Relaxed structures from a DFT study of the 180° domain wall on (11-20) in wurtzite ZnO

They can include metastable forms and reference structures, such as a clean host or a free molecule. Learned potentials proposed many of the starting structures, and made any amorphous part.

The unit cell (ZnO), relaxed in r2SCAN+rVV10:
{"group": "P6_3mc", "cell": {"a": 3.097, "c": 5.405}, "sites": [["O", "2b", "1/3", "2/3", 0.4294], ["Zn", "2b", "1/3", "2/3", 0.0706]]}

The unit cell (ZnO), relaxed in LDA:
{"group": "P6_3mc", "cell": {"a": 3.06, "c": 5.358}, "sites": [["O", "2b", "1/3", "2/3", 0.4289], ["Zn", "2b", "1/3", "2/3", 0.0711]]}

The unit cell (ZnO), relaxed in HSE06:
{"group": "P6_3mc", "cell": {"a": 3.12, "c": 5.411}, "sites": [["O", "2b", "1/3", "2/3", 0.4308], ["Zn", "2b", "1/3", "2/3", 0.0692]]}

The unit cell (ZnO), relaxed in r2SCAN:
{"group": "P6_3mc", "cell": {"a": 3.106, "c": 5.415}, "sites": [["O", "2b", "1/3", "2/3", 0.4297], ["Zn", "2b", "1/3", "2/3", 0.0703]]}

The unit cell (ZnO), relaxed in PBEsol:
{"group": "P6_3mc", "cell": {"a": 3.1, "c": 5.416}, "sites": [["O", "2b", "1/3", "2/3", 0.4294], ["Zn", "2b", "1/3", "2/3", 0.0706]]}
